Relaxed structures: amorphous SiO2/HfO2 with an oxide layer of 50% Ge and 50% Sn

Each slab has the added oxide between SiO2 below and HfO2 above. Learned potentials melted, quenched and relaxed it. DFT then relaxed only its middle, for up to 12 steps.

A slab (Ge4Hf24O112Si24Sn4), relaxed in r2SCAN:
168
Lattice="10.5 0 0 0 10.5 0 0 0 29" pbc="T T F"
O 9.397 2.346 5.125
O 8.346 4.826 5.132
O 0.727 4.237 5.158
Si 9.644 3.925 5.527
O 1.41 1.772 5.594
O 10.32 10.194 5.616
O 6.551 6.678 5.738
O 3.377 3.662 5.802
Si 10.37 1.303 5.911
Si 1.814 3.294 6.005
O 2.364 9.515 6.12
Si 7.235 5.285 6.248
O 4.699 8.564 6.344
O 6.019 4.172 6.393
Si 0.819 9.331 6.57
O 4.219 6.012 6.663
Si 5.361 7.169 6.73
Si 4.443 4.417 6.786
O 0.429 7.787 6.899
O 9.6 4.135 7.113
Si 3.451 9.07 7.248
O 9.992 1.498 7.492
O 1.483 3.366 7.603
O 7.773 5.666 7.758
O 2.749 7.837 8.085
O 0.869 9.965 8.07
Si 0.24 4.218 8.232
Si 1.226 7.245 8.247
O 4.112 3.984 8.311
O 0.948 5.666 8.343
O 5.928 7.349 8.258
O 4.053 10.207 8.251
Si 10.428 0.563 8.746
Si 7.244 6.689 8.904
O 6.347 0.081 9.231
O 9.071 10.289 9.161
O 8.367 7.702 9.518
Si 4.781 0.093 9.602
O 10.079 3.758 9.626
Si 4.461 3.208 9.702
O 0.858 7.76 9.717
O 4.244 1.606 9.836
Si 7.759 0.243 9.974
O 0.533 1.409 9.999
O 6.008 3.463 10.045
O 7.958 1.851 10.115
O 6.634 5.946 10.184
Si 0.002 2.735 10.831
O 4.517 9.546 10.816
O 3.598 3.816 10.928
Si 7.128 2.904 11.032
Si 8.583 8.307 11.055
O 7.702 9.675 11.214
Si 0.967 8.008 11.295
O 1.115 3.688 11.602
O 10.047 8.732 11.573
O 7.842 4.327 11.715
Si 7.149 5.839 11.693
O 2.156 9.022 11.742
O 9.543 2.346 12.03
O 8.16 7.053 12.012
Si 2.618 3.338 12.104
O 1.117 6.64 12.119
Si 3.725 9.036 12.143
O 2.587 1.75 12.436
O 6.8 2.176 12.416
O 5.913 5.944 12.676
O 4.058 7.592 12.823
O 4.109 10.091 13.322
O 2.711 4.247 13.44
Sn 8.329 2.995 13.52
Hf 0.875 5.382 13.593
Si 5.154 6.84 13.782
Ge 3.157 0.933 13.86
O 9.896 4.125 14.219
O 9.991 6.694 14.504
O 9.188 1.476 14.622
O 7.574 5.351 14.598
O 4.103 2.12 14.681
O 5.847 7.935 14.737
O 1.93 0.109 14.822
O 4.746 5.608 14.848
O 9.032 9.168 14.771
O 6.789 3.021 14.885
O 1.791 5.67 15.29
O 6.731 0.03 15.433
Si 9.902 8 15.446
Ge 8.468 0.125 15.525
Ge 6.228 4.654 15.542
Hf 3.094 4.234 15.61
O 1.715 2.826 15.734
Sn 5.582 1.74 15.999
Hf 9.057 5.347 15.97
O 0.859 8.391 15.96
Sn 10.447 2.243 16.168
Ge 2.161 9.498 16.159
O 4.966 3.704 16.438
O 3.466 8.343 16.544
Hf 5.565 8.888 16.474
O 9.109 3.524 16.648
O 4.442 0.231 16.831
O 9.147 7.372 16.765
O 9.605 0.471 16.87
O 7.156 5.214 17.027
O 6.903 1.884 17.416
O 5.596 7.23 17.642
O 1.768 10.361 17.614
O 3.241 5.299 17.719
O 10.236 5.416 17.955
O 6.913 9.479 17.958
O 0.278 2.346 18.214
O 3.376 2.458 18.369
Hf 3.505 7.215 18.396
Sn 10.12 7.266 18.693
Hf 3.333 0.552 18.752
Hf 10.306 0.423 18.934
Hf 6.665 5.718 18.892
O 9.759 9.118 18.934
O 1.621 7.284 19.144
O 4.3 9.148 19.105
Hf 6.945 2.516 19.198
Hf 10.243 3.901 19.264
O 5.55 4.012 19.278
Hf 3.418 4.104 19.351
O 8.182 4.084 19.395
O 5.34 0.932 19.704
O 8.537 1.205 19.734
O 8.344 6.71 19.651
Hf 6.158 9.48 19.652
O 1.597 0.793 19.833
O 4.825 6.385 19.776
O 1.534 4.41 19.904
O 3.272 2.671 21.351
O 6.772 2.673 21.352
O 10.266 2.675 21.354
O 3.271 7.923 21.363
O 6.772 7.925 21.365
O 10.264 7.926 21.366
O 3.273 0.144 21.549
O 6.774 0.145 21.552
O 10.273 0.147 21.552
O 3.274 5.398 21.555
O 6.775 5.398 21.557
O 10.274 5.4 21.559
Hf 1.523 1.26 21.834
Hf 5.025 1.259 21.835
Hf 8.523 1.263 21.837
Hf 1.523 6.513 21.849
Hf 5.025 6.511 21.848
Hf 8.523 6.516 21.852
Hf 3.274 3.922 22.937
Hf 6.775 3.922 22.94
Hf 10.274 3.924 22.941
Hf 3.273 9.178 22.944
Hf 6.773 9.177 22.946
Hf 10.272 9.179 22.947
O 1.522 2.63 23.305
O 5.023 2.629 23.307
O 8.522 2.63 23.312
O 1.52 7.883 23.319
O 5.022 7.882 23.32
O 8.521 7.883 23.327
O 1.527 5.07 23.371
O 5.024 5.069 23.37
O 8.525 5.071 23.372
O 1.524 10.325 23.366
O 5.022 10.325 23.366
O 8.524 10.327 23.368

A slab (Ge4Hf24O112Si24Sn4), relaxed in r2SCAN:
168
Lattice="10.5 0 0 0 10.5 0 0 0 29" pbc="T T F"
O 9.19 0.723 5.139
O 6.332 1.3 5.119
O 3.861 0.31 5.282
O 1.359 10.039 5.365
O 3.289 8.157 5.545
O 3.444 5.372 5.698
Si 7.74 1.018 5.893
Si 2.856 9.693 5.928
Si 10.483 0.13 6.01
Si 4.929 1.329 5.972
O 4.402 2.863 6.052
Si 3.821 6.833 6.324
O 5.456 6.79 6.342
Si 3.469 4.04 6.648
O 7.414 4.981 6.611
O 1.947 3.514 6.697
O 8.003 7.577 6.708
O 7.447 10.14 6.675
O 9.841 3.925 6.846
O 0.426 1.409 6.88
O 7.867 2.301 6.879
O 9.927 9.384 6.884
Si 6.879 6.454 7.036
Si 0.567 2.962 7.272
Si 8.284 3.799 7.307
Si 8.409 9.022 7.313
O 5.157 0.792 7.506
O 3.045 9.826 7.558
O 3.082 6.84 7.803
O 3.98 4.497 8.153
O 5.314 8.679 8.326
Si 4.472 10.071 8.331
O 6.716 6.516 8.655
O 0.556 2.949 8.89
O 8.104 3.951 8.899
O 8.279 9.181 8.905
Si 3.431 5.817 8.978
O 9.268 0.984 9.096
O 0.118 0.332 9.264
Si 5.747 7.54 9.444
O 2.03 5.622 9.777
Si 0.758 1.738 9.936
O 4.495 6.632 9.933
O 4.224 10.432 9.898
O 2.316 1.637 10.243
Si 7.776 3.84 10.45
Si 8.121 8.83 10.48
Si 8.845 1.133 10.71
O 6.62 8.201 10.651
O 7.708 2.257 10.882
O 3.542 4.002 10.905
O 6.329 4.378 10.916
Si 3.41 0.748 11.042
O 8.938 4.613 11.231
Si 2.259 4.908 11.206
O 9.256 7.895 11.172
O 10.262 1.735 11.264
O 8.262 10.252 11.283
O 0.989 4.075 11.742
O 4.483 1.576 11.954
Sn 5.045 3.442 12.006
O 2.502 10.338 12.01
O 2.63 6.045 12.302
Si 10.076 4.581 12.358
Si 9.954 7.667 12.631
O 10.345 6.109 12.814
O 0.695 8.671 12.886
O 4.829 6.964 13.419
Si 1.828 9.74 13.36
O 9.666 3.551 13.55
Si 3.618 5.884 13.548
O 4.17 4.31 13.59
O 8.844 7.93 13.775
O 7.023 4.467 13.871
O 6.781 1.982 14.113
O 3.07 9.007 14.086
O 5.904 9.696 14.065
O 1.22 0.394 14.341
Ge 4.714 8.481 14.298
Ge 8.181 3.132 14.409
O 2.823 6.048 14.928
Sn 6.982 0.392 15.24
O 6.94 6.872 15.217
O 8.95 1.605 15.259
Si 8.3 7.774 15.265
Sn 3.802 2.721 15.38
Ge 6.776 5.156 15.537
Sn 0.361 1.436 15.796
O 8.191 9.382 15.751
O 1.701 2.942 15.973
O 8.257 4.133 15.97
O 4.592 8.035 16.019
O 5.247 4.362 16.08
Ge 3.021 7.092 16.332
O 1.674 8.168 16.365
O 9.139 7.337 16.54
O 6.281 0.328 17.123
O 0.191 0.08 17.31
O 3.049 5.622 17.479
O 3.385 0.055 17.748
O 10.315 2.647 17.694
O 6.948 5.404 17.669
O 3.582 2.941 17.803
O 10.455 5.177 17.809
Hf 8.803 8.988 17.799
O 6.89 8.235 17.924
O 6.948 2.829 17.958
Hf 1.613 4.021 17.961
Hf 5.325 4.047 18.147
Hf 8.692 4.084 18.069
O 3.492 8.015 18.065
Hf 1.753 9.229 18.102
Hf 5.128 9.292 18.07
O 0.005 8.235 18.39
O 8.595 0.237 19
Hf 10.386 1.337 19.269
Hf 3.414 1.401 19.277
Hf 6.915 1.385 19.331
Hf 6.922 6.749 19.324
Hf 10.425 6.533 19.403
Hf 3.36 6.574 19.449
O 5.236 0.221 19.531
O 5.123 5.492 19.493
O 1.6 0.275 19.558
O 1.651 2.764 19.615
O 1.697 5.394 19.608
O 8.63 5.46 19.559
O 5.171 2.736 19.805
O 8.738 2.716 19.784
O 5.213 8.039 19.794
O 8.581 7.968 19.788
O 1.819 7.979 19.868
O 3.433 1.591 21.452
O 6.936 1.59 21.452
O 10.437 1.59 21.451
O 3.434 6.84 21.456
O 6.933 6.842 21.456
O 10.437 6.841 21.455
O 3.435 4.112 21.648
O 6.935 4.112 21.646
O 10.434 4.112 21.643
O 3.438 9.365 21.645
O 6.934 9.362 21.649
O 10.434 9.362 21.646
Hf 1.684 2.994 21.936
Hf 5.184 2.995 21.936
Hf 8.685 2.994 21.936
Hf 1.686 8.245 21.939
Hf 5.184 8.243 21.942
Hf 8.685 8.244 21.94
Hf 3.436 0.329 23.034
Hf 6.936 0.328 23.035
Hf 10.436 0.329 23.032
Hf 3.434 5.578 23.037
Hf 6.935 5.578 23.035
Hf 10.435 5.578 23.034
O 1.683 1.618 23.409
O 5.186 1.613 23.404
O 8.685 1.614 23.405
O 1.685 6.869 23.412
O 5.182 6.864 23.411
O 8.685 6.865 23.409
O 1.682 4.427 23.463
O 5.186 4.423 23.465
O 8.685 4.425 23.463
O 1.686 9.678 23.462
O 5.184 9.672 23.47
O 8.686 9.675 23.467

A slab (Ge4Hf24O112Si24Sn4), relaxed in r2SCAN:
168
Lattice="10.5 0 0 0 10.5 0 0 0 29" pbc="T T F"
O 3.067 4.83 5.17
O 4.667 7.1 5.238
O 5.625 4.54 5.289
O 2.52 8.545 5.365
O 5.421 1.825 5.55
O 1.335 2.779 5.579
O 0.708 10.421 5.622
Si 4.436 5.567 5.684
O 0.04 7.7 5.699
O 4.965 9.688 5.682
O 9.241 5.176 5.81
O 7.597 3.036 6.048
Si 4.02 8.399 5.974
O 3.071 0.876 6.071
Si 1.106 8.886 6.082
Si 1.522 1.25 6.185
Si 5.995 3.208 6.154
Si 2.011 4.146 6.211
Si 4.64 0.647 6.316
Si 10.241 6.297 6.477
O 1.077 5.396 6.665
Si 8.636 4.002 6.779
O 4.352 5.691 7.304
O 9.753 3.099 7.52
O 2.792 3.655 7.565
O 3.855 8.33 7.604
O 1.115 1.322 7.73
O 5.402 3.393 7.679
O 1.316 8.785 7.709
O 5.012 0.699 7.9
O 7.817 4.798 7.935
O 9.558 6.74 7.897
Si 4.153 4.334 8.163
Si 10.461 2.067 8.538
Si 2.661 8.774 8.626
Si 8.626 5.834 8.865
O 2.939 10.264 9.2
Si 4.449 0.352 9.442
O 9.588 0.931 9.367
O 0.814 2.85 9.686
O 4.201 4.641 9.714
O 2.119 7.672 9.666
O 9.784 5.107 9.751
O 7.784 6.742 9.919
O 4.606 1.641 10.424
O 4.527 7.226 10.426
O 4.961 9.656 10.47
O 0.374 9.429 10.744
Si 9.921 0.244 10.833
Si 4.651 5.694 10.834
Si 1.348 8.156 11.009
Si 1 2.761 11.29
Si 10.217 5.438 11.278
O 6.168 5.437 11.368
Si 4.276 8.506 11.421
Si 7.526 6.311 11.486
O 0.49 6.867 11.521
O 0.102 1.439 11.716
O 8.607 10.274 11.663
O 2.465 2.526 11.898
O 0.544 4.211 11.86
O 2.673 8.623 11.862
Si 4.958 1.704 12.043
O 8.777 5.433 12.026
O 3.692 5.385 12.109
O 6.335 0.889 12.209
O 5.215 3.239 12.562
O 7.507 7.494 12.598
O 5.029 8.25 12.803
Si 7.697 0.403 12.858
O 3.964 1.05 13.165
Si 4.485 4.504 13.225
O 8.456 1.669 13.527
Ge 2.619 2.085 13.696
O 0.988 2.627 14.033
O 5.258 5.554 14.149
O 3.254 3.852 14.169
O 7.503 9.859 14.163
O 0.738 10.273 14.187
Sn 10.098 1.379 14.522
Sn 7.87 7.133 14.482
Sn 4.48 7.423 14.496
O 8.225 5.188 14.78
O 0.621 5.221 14.86
O 3.583 9.074 15.008
Ge 2.263 4.884 15.356
O 2.749 1.406 15.5
O 2.946 6.5 15.524
O 6.225 7.579 15.548
O 9.388 7.756 15.54
Ge 9.638 4.626 15.598
Sn 2.005 9.974 15.627
Ge 7.557 0.115 15.79
O 6.526 1.499 15.968
O 9.73 2.914 15.997
O 9.265 0.453 16.129
O 2.585 3.976 16.764
O 1.384 8.694 17.108
O 7.24 9.507 17.142
O 9.576 5.184 17.267
O 1.104 0.705 17.395
Hf 9.929 7.366 17.381
Hf 2.768 2.079 17.549
O 4.4 0.77 17.555
O 4.654 6.173 17.597
O 4.379 8.664 17.554
O 1.149 6.268 17.651
Hf 6.157 7.655 17.696
Hf 6.058 2.019 17.845
O 7.974 6.862 17.819
Hf 2.887 7.268 17.839
Hf 9.906 2.04 17.947
O 7.994 1.411 18.195
O 6.598 3.949 18.275
O 1.211 2.94 18.596
O 4.283 3.038 18.558
O 9.697 8.911 18.713
Hf 8.097 5.127 18.989
Hf 0.799 4.832 19.067
Hf 4.736 4.867 19.088
Hf 1.067 9.915 19.052
Hf 4.425 9.974 19.107
Hf 7.97 10.075 19.076
O 9.444 3.6 19.168
O 6.293 8.849 19.342
O 2.658 8.627 19.38
O 2.702 0.757 19.502
O 2.819 5.775 19.461
O 9.941 0.736 19.567
O 6.088 0.849 19.562
O 6.295 6.114 19.612
O 9.832 6.196 19.598
O 1.018 4.897 21.212
O 4.515 4.895 21.213
O 8.015 4.896 21.211
O 1.017 10.147 21.21
O 4.515 10.145 21.211
O 8.017 10.146 21.209
O 1.018 2.174 21.405
O 4.517 2.173 21.405
O 8.017 2.173 21.404
O 1.018 7.423 21.405
O 4.517 7.422 21.408
O 8.018 7.422 21.404
Hf 2.767 1.06 21.695
Hf 6.266 1.06 21.694
Hf 9.767 1.061 21.693
Hf 2.766 6.309 21.697
Hf 6.267 6.309 21.696
Hf 9.768 6.31 21.696
Hf 1.018 3.645 22.794
Hf 4.517 3.645 22.796
Hf 8.017 3.645 22.795
Hf 1.017 8.897 22.795
Hf 4.518 8.895 22.796
Hf 8.018 8.896 22.792
O 2.768 2.498 23.219
O 6.267 2.499 23.219
O 9.767 2.498 23.218
O 2.764 4.94 23.171
O 6.267 4.941 23.171
O 9.767 4.939 23.168
O 2.767 7.749 23.221
O 9.767 7.748 23.22
O 6.269 7.75 23.218
O 2.765 10.19 23.169
O 6.268 10.191 23.168
O 9.765 10.19 23.166

A slab (Ge4Hf24O112Si24Sn4), relaxed in r2SCAN:
168
Lattice="10.5 0 0 0 10.5 0 0 0 29" pbc="T T F"
O 4.816 9.271 5.174
O 5.303 1.534 5.3
O 2.946 6.941 5.397
O 7.318 10.379 5.385
O 1.127 8.597 5.488
O 5.71 4.229 5.601
Si 5.718 0.02 5.748
O 1.994 0.681 5.818
O 5.503 6.865 5.882
Si 4.252 7.87 5.89
O 0.053 6.23 5.964
O 3.381 3.003 6.148
O 7.854 5.862 6.1
Si 1.434 7.113 6.083
O 9.991 10.393 6.091
Si 5.011 2.874 6.182
O 0.699 2.908 6.258
Si 1.025 9.971 6.317
Si 8.499 0.38 6.397
O 8.59 2.023 6.375
Si 6.28 5.552 6.389
Si 2.096 2.129 6.574
Si 9.253 5.872 6.932
Si 9.8 2.844 7.105
O 5.594 0.103 7.371
O 3.852 8.416 7.357
O 9.397 4.352 7.471
O 5.571 2.79 7.727
O 1.685 7.072 7.703
O 1.512 9.627 7.847
O 8.112 10.235 7.84
O 6.005 5.307 7.99
O 2.183 1.842 8.178
O 9.069 6.907 8.196
Si 2.499 8.381 8.238
O 10.091 1.973 8.441
Si 6.66 10.375 8.553
Si 5.738 3.947 8.866
Si 0.994 1.965 9.312
O 6.344 9.034 9.418
O 6.625 1.004 9.68
O 4.396 4.216 9.728
Si 9.27 6.893 9.811
O 2.607 8.205 9.834
O 6.945 3.484 9.867
O 0.863 0.753 10.33
O 1.241 3.279 10.295
O 0.323 6.818 10.271
O 8.691 8.303 10.334
O 8.27 5.728 10.428
Si 7.168 8.619 10.747
Si 6.648 2.15 10.774
Si 1.516 7.72 10.968
Si 4.583 3.934 11.319
O 5.181 2.428 11.431
O 6.493 7.323 11.439
Si 7.11 5.832 11.59
O 0.841 8.957 11.709
Si 1.558 3.676 11.831
O 5.764 4.934 11.819
O 7.251 9.745 11.867
O 7.594 1.773 12.038
O 3.158 3.97 12.068
O 2.338 6.93 12.135
Sn 1.271 0.291 12.162
O 3.192 0.621 12.304
O 0.775 4.955 12.396
Si 7.161 0.442 12.914
O 1.068 2.479 12.908
O 7.971 5.622 12.961
O 5.651 0.518 13.409
Ge 1.544 6.125 13.527
O 9.142 8.151 13.456
Si 4.084 0.662 13.643
O 0.258 0.082 13.833
Ge 8.059 6.943 14.058
O 8.082 0.189 14.215
Ge 9.455 9.616 14.38
O 3.115 6.095 14.546
O 1.031 7.546 14.547
O 6.498 7.529 14.532
O 3.526 9.935 14.6
O 3.852 1.909 14.669
Sn 0.569 2.968 14.891
O 0.515 5.108 14.862
Hf 2.884 8.203 15.478
O 9.232 2.864 15.613
O 8.477 6.329 15.712
O 5.574 4.769 15.807
O 1.149 1.34 15.869
Sn 3.662 4.768 15.92
O 2.164 3.554 16.077
O 9.535 8.959 16.051
Sn 6.357 6.525 16.24
Hf 3.028 0.993 16.268
Hf 0.028 6.591 16.255
O 4.639 7.828 16.399
O 2.335 9.627 16.79
O 1.79 7.282 16.972
Si 8.876 2.612 17.172
O 4.485 0.048 17.725
O 8.412 1.109 17.671
O 7.742 3.674 17.678
O 0.31 5.224 17.747
Ge 9.126 9.34 17.786
O 3.286 2.223 17.901
O 3.306 5.019 17.873
O 10.313 2.72 18.028
O 6.413 6.913 18.125
O 7.386 9.428 18.102
O 9.829 7.672 18.242
Hf 5.39 8.743 18.195
Hf 1.708 3.545 18.283
O 0.118 10.164 18.325
Hf 1.715 8.772 18.546
O 3.815 7.887 19.006
Hf 7.192 0.696 19.474
Hf 3.842 1.038 19.474
O 5.763 2.178 19.497
Hf 7.078 3.89 19.524
Hf 10.435 6.095 19.529
Hf 10.256 1.308 19.616
Hf 3.528 6.028 19.598
O 1.628 2.111 19.72
O 1.582 7.231 19.794
O 2.33 10.11 19.874
O 8.456 2.302 19.963
O 1.773 4.785 19.968
O 5.279 4.898 20.012
O 8.805 4.968 20.038
O 5.438 10.043 19.979
O 8.881 10.205 20.089
O 0.093 0.845 21.683
O 3.592 0.849 21.677
O 7.088 0.846 21.678
O 0.09 6.095 21.687
O 3.595 6.099 21.684
O 7.09 6.096 21.687
O 0.093 3.568 21.878
O 3.587 3.572 21.879
O 7.089 3.571 21.878
O 0.09 8.819 21.874
O 3.588 8.824 21.882
O 7.091 8.818 21.877
Hf 1.84 4.684 22.171
Hf 5.339 4.686 22.172
Hf 8.842 4.685 22.169
Hf 1.839 9.935 22.163
Hf 5.341 9.933 22.165
Hf 8.839 9.934 22.164
Hf 0.09 2.099 23.265
Hf 3.589 2.096 23.264
Hf 7.088 2.098 23.262
Hf 3.59 7.349 23.268
Hf 7.091 7.347 23.269
Hf 0.09 7.351 23.266
O 1.847 0.803 23.637
O 5.341 0.803 23.636
O 8.833 0.806 23.634
O 1.846 6.056 23.641
O 5.34 6.052 23.646
O 8.842 6.055 23.642
O 1.838 3.243 23.697
O 5.336 3.243 23.692
O 8.841 3.245 23.689
O 1.836 8.496 23.691
O 5.341 8.493 23.69
O 8.841 8.497 23.69

A slab (Ge4Hf24O112Si24Sn4), relaxed in r2SCAN:
168
Lattice="10.5 0 0 0 10.5 0 0 0 29" pbc="T T F"
O 3.835 1.949 5.183
O 5.42 7.312 5.182
O 7.179 9.641 5.344
O 4.566 9.791 5.266
O 4.214 4.76 5.43
O 2.009 0.063 5.617
O 2.869 7.014 5.721
O 0.617 8.298 5.674
Si 5.799 8.831 5.748
O 9.753 10.49 5.675
Si 3.579 0.453 5.826
O 0.619 5.64 5.809
Si 4.319 6.324 5.926
O 7.817 1.751 6.033
Si 3.627 3.347 6.029
Si 8.202 0.136 6.155
O 2.006 3.444 6.207
Si 0.658 9.84 6.171
O 9.778 3.491 6.317
Si 1.352 7.005 6.27
Si 0.667 4.243 6.639
Si 8.435 2.931 7.017
O 5.976 8.555 7.341
O 3.978 0.544 7.404
O 4.425 3.103 7.425
O 7.401 4.099 7.54
O 4.625 6.351 7.528
O 8.092 10.269 7.75
O 0.725 9.852 7.78
O 1.272 7.04 7.903
O 0.771 4.534 8.238
Si 4.677 1.736 8.263
O 8.822 2.155 8.384
Si 5.634 7.336 8.354
O 6.238 1.427 8.587
Si 7.788 0.97 8.798
O 6.863 6.361 8.804
Si 7.093 4.774 8.995
Si 1.207 5.909 9.036
Si 0.646 9.545 9.406
O 4.64 7.914 9.488
O 3.828 1.877 9.61
O 5.815 4.168 9.807
O 2.009 8.698 9.812
O 9.645 8.932 9.768
O 8.389 4.6 9.905
O 2.582 6.182 9.926
O 10.444 6.243 9.927
Si 3.192 7.683 10.205
O 8.055 0.374 10.301
O 0.846 0.313 10.414
Si 9.5 5.301 10.819
Si 8.406 9.342 10.822
O 6.825 8.714 10.965
O 4.787 10.414 11.014
Si 4.147 1.388 11.105
Si 5.483 3.948 11.389
O 10.408 4.116 11.405
O 5.255 2.383 11.729
O 3.875 8.101 11.719
Si 5.377 9.084 11.697
O 4.1 4.731 11.801
Si 1.343 0.669 11.941
O 2.768 1.487 11.915
O 8.91 6.352 11.89
O 6.756 4.473 12.203
O 9.086 8.932 12.256
O 0.876 7.374 12.401
O 0.233 1.701 12.517
Si 9.773 7.486 12.706
O 1.637 9.929 12.923
Ge 0.06 3.38 12.981
Si 3.275 4.854 13.187
O 1.705 4.276 13.33
O 5.641 9.308 13.264
Sn 2.333 8.161 13.525
O 9.11 4.081 13.787
Ge 7.38 4.454 13.832
O 3.372 6.348 13.823
O 3.907 3.691 14.208
O 9.592 7.055 14.244
O 6.752 5.907 14.56
O 6.799 3.103 14.737
O 0.416 2.721 14.822
Ge 5.272 9.636 14.961
O 3.537 9.123 15.055
Sn 2.241 3.354 15.334
O 1.437 7.874 15.348
O 5.668 0.722 15.491
Sn 5.255 2.7 15.822
Sn 5.424 6.425 15.936
Hf 10.451 6.52 15.9
O 6.039 8.359 15.876
O 3.329 1.856 16.09
Ge 9.874 3.03 16.248
O 1.649 4.973 16.22
O 8.685 1.814 16.389
O 4.58 4.622 16.525
O 9.314 4.695 16.52
O 9.286 7.671 16.874
Hf 2.592 8.532 16.914
O 3.841 6.967 17.131
O 0.716 2.63 17.405
O 6.719 6.414 17.466
O 6.241 2.862 17.7
O 1.431 10.094 17.689
O 1.346 6.917 17.785
O 3.993 9.842 17.923
O 7.091 10.064 17.91
Hf 2.9 5.264 17.984
Hf 2.835 1.172 18.089
Hf 7.773 8.087 18.118
Hf 7.871 1.423 18.169
Hf 7.684 4.805 18.217
O 3.157 3.195 18.251
O 8.868 3.281 18.789
O 8.786 6.162 19.048
O 9.532 0.995 19.184
O 9.434 8.58 19.283
Hf 0.203 2.921 19.358
Hf 0.142 6.8 19.437
Hf 0.317 9.992 19.411
Hf 5.539 10.123 19.357
O 4.242 1.31 19.491
Hf 4.954 3.323 19.484
O 4.04 5.082 19.545
O 1.075 4.838 19.559
O 1.513 1.319 19.784
O 6.641 4.51 19.825
O 6.573 8.418 19.798
O 6.707 1.271 19.872
O 1.447 8.335 19.937
O 0.214 3.057 21.516
O 5.46 3.073 21.515
O 0.218 6.56 21.517
O 5.463 6.563 21.515
O 0.211 10.066 21.511
O 5.461 10.06 21.508
O 2.738 3.067 21.714
O 7.988 3.066 21.71
O 2.741 6.564 21.711
O 7.993 6.561 21.704
O 2.738 10.065 21.703
O 7.985 10.062 21.714
Hf 1.623 1.314 21.997
Hf 6.876 1.315 21.996
Hf 1.625 4.815 22.002
Hf 6.872 4.815 22
Hf 1.626 8.315 21.994
Hf 6.874 8.31 21.996
Hf 4.209 3.066 23.101
Hf 9.459 3.062 23.098
Hf 4.211 6.565 23.1
Hf 9.459 6.561 23.098
Hf 4.209 10.064 23.091
Hf 9.461 10.062 23.096
O 0.252 1.31 23.47
O 3.062 1.313 23.522
O 5.502 1.316 23.463
O 8.312 1.315 23.524
O 0.252 4.81 23.472
O 3.062 4.818 23.532
O 5.503 4.818 23.475
O 8.311 4.815 23.526
O 0.253 8.317 23.464
O 3.062 8.318 23.521
O 5.503 8.315 23.467
O 8.312 8.308 23.524
